Relaxed point defects in GaAlO2 (R-3m)

Each is one defect in a periodic cell, named by the atoms that it adds and removes. Nearby atoms may have rearranged, and its site needn't be the most stable one. Unless it was free, the lattice is the bulk crystal's, which may come from another functional.

One O vacancy (Al25Ga25O49), relaxed in r2SCAN:
99
Lattice="-7.0027 -4.043 6.0611 0 8.086 6.0611 -7.0027 4.043 -6.0611" pbc="T T T"
Ga -7.003 4.043 -5.923
Al -8.487 3.186 -2.997
Al -5.518 3.186 -2.997
Al -7.003 5.757 -2.997
O -7.003 2.489 -2.164
O -8.348 4.82 -2.164
O -5.657 4.82 -2.164
O -9.833 2.409 -2.043
O -4.172 2.409 -2.043
O -7.003 7.311 -2.043
Ga -9.816 2.419 0.011
Ga -7.003 2.44 0.039
Ga -4.19 2.419 0.011
Ga -8.391 4.844 0.039
Ga -5.615 4.844 0.039
Ga -7.003 7.291 0.011
O -11.2 -0.017 2.043
O -2.805 -0.017 2.043
O -12.618 2.438 2.043
O -9.803 2.426 2.043
O -4.202 2.426 2.043
O -1.388 2.438 2.043
O -7.003 7.277 2.043
O -8.42 9.708 2.043
O -5.585 9.708 2.043
O -8.394 0.007 2.053
O -5.611 0.007 2.053
O -7.003 2.43 2.059
O -8.399 4.849 2.059
O -5.606 4.849 2.059
O -11.194 4.856 2.053
O -2.812 4.856 2.053
O -9.802 7.266 2.053
O -4.203 7.266 2.053
Al -9.782 -0.811 3.021
Al -7.003 -0.806 3.03
Al -4.224 -0.811 3.021
Al -11.209 1.614 3.001
Al -8.405 1.618 3.036
Al -5.6 1.618 3.036
Al -2.796 1.614 3.001
Al -9.804 4.041 3.036
Al -7.003 4.043 3.048
Al -4.201 4.041 3.036
Al -12.596 4.063 3.021
Al -1.409 4.063 3.021
Al -11.202 6.468 3.03
Al -8.402 6.47 3.036
Al -5.603 6.47 3.036
Al -2.803 6.468 3.03
Al -9.817 8.877 3.021
Al -7.003 8.9 3.001
Al -4.188 8.877 3.021
O -8.402 -1.611 4.006
O -5.604 -1.611 4.006
O -9.821 0.808 3.994
O -7.003 0.813 4.016
O -4.184 0.808 3.994
O -11.213 3.219 3.994
O -8.407 3.232 4.011
O -5.598 3.232 4.011
O -2.792 3.219 3.994
O -12.599 5.658 4.006
O -9.8 5.658 4.016
O -7.003 5.665 4.011
O -4.206 5.658 4.016
O -1.407 5.658 4.006
O -11.199 8.082 4.006
O -8.395 8.101 3.994
O -5.611 8.101 3.994
O -2.806 8.082 4.006
Ga -8.4 -1.6 6.048
Ga -5.605 -1.6 6.048
Ga -12.588 5.654 6.048
Ga -1.417 5.654 6.048
Ga -11.19 8.075 6.048
Ga -2.815 8.075 6.048
Ga -9.806 0.802 6.052
Ga -7.003 0.825 6.064
Ga -4.2 0.802 6.052
Ga -11.211 3.236 6.052
Ga -8.399 3.237 6.073
Ga -5.607 3.237 6.073
Ga -2.795 3.236 6.052
Ga -9.789 5.652 6.064
Ga -7.003 5.655 6.073
Ga -4.216 5.652 6.064
Ga -8.408 8.091 6.052
Ga -5.598 8.091 6.052
O -7.003 0.818 8.112
O -8.396 3.238 8.129
O -5.609 3.238 8.129
O -9.796 5.656 8.112
O -7.003 5.652 8.129
O -4.21 5.656 8.112
Al -7.003 2.435 9.115
Al -8.395 4.847 9.115
Al -5.61 4.847 9.115
O -7.003 4.043 10.132
